Relaxed surfaces of Sn2Nb2O7 (C2/m)

Miller indices refer to the conventional cell with roughly a = 8.1 Å, b = 7.6 Å, c = 5.5 Å, beta = 94.7°. A slab's termination, or an adsorbate's site, needn't be the most stable one. Unless it was free, the lattice is the bulk crystal's, which may come from another functional.

A (010) slab (6 Nb, 21 O and 6 Sn atoms), relaxed in r2SCAN:
33
Lattice="5.4337 0 0 0.5542 8.0236 0 0 0 25.3937" pbc="T T F"
Sn 0 0 7.408
O 1.883 1.534 7.849
O 4.105 6.49 7.849
O 4.483 1.018 9.034
O 2.994 4.012 9.042
O 1.505 7.006 9.034
Nb 2.858 2.084 9.223
Nb 3.13 5.939 9.223
O 1.722 1.533 10.589
O 4.266 6.491 10.589
Sn 0 0 10.793
Sn 0.277 4.012 10.991
O 3.971 2.432 11.342
O 2.016 5.591 11.342
O 2.717 0 12.697
Nb 2.803 1.93 12.697
O 1.3 3.134 12.697
O 4.688 4.889 12.697
Nb 3.185 6.093 12.697
O 3.971 2.432 14.052
O 2.016 5.591 14.052
Sn 0.277 4.012 14.402
Sn 0 0 14.601
O 1.722 1.533 14.805
O 4.266 6.491 14.805
Nb 2.858 2.084 16.171
Nb 3.13 5.939 16.171
O 4.483 1.018 16.36
O 2.994 4.012 16.352
O 1.505 7.006 16.36
O 1.883 1.534 17.545
O 4.105 6.49 17.545
Sn 0 0 17.985
